Relaxed crystal structures

Ba3MgS4 (I-43m), relaxed in r2SCAN:
{"group": "I-43m", "cell": {"a": 7.584}, "sites": [["Ba", "6b", 0, 0.5, 0.5], ["Mg", "2a", 0, 0, 0], ["S", "8c", 0.1919, 0.1919, 0.1919]]}

BaS (Pm-3m), relaxed in r2SCAN:
{"group": "Pm-3m", "cell": {"a": 3.835}, "sites": [["Ba", "1a", 0, 0, 0], ["S", "1b", 0.5, 0.5, 0.5]]}

Cs3TaS4 (I-43m), relaxed in r2SCAN:
{"group": "I-43m", "cell": {"a": 8.453}, "sites": [["Cs", "6b", 0, 0.5, 0.5], ["Ta", "2a", 0, 0, 0], ["S", "8c", 0.156, 0.156, 0.156]]}

Ba3ZnS4 (I-43m), relaxed in r2SCAN:
{"group": "I-43m", "cell": {"a": 7.528}, "sites": [["Ba", "6b", 0, 0.5, 0.5], ["Zn", "2a", 0, 0, 0], ["S", "8c", 0.1864, 0.1864, 0.1864]]}
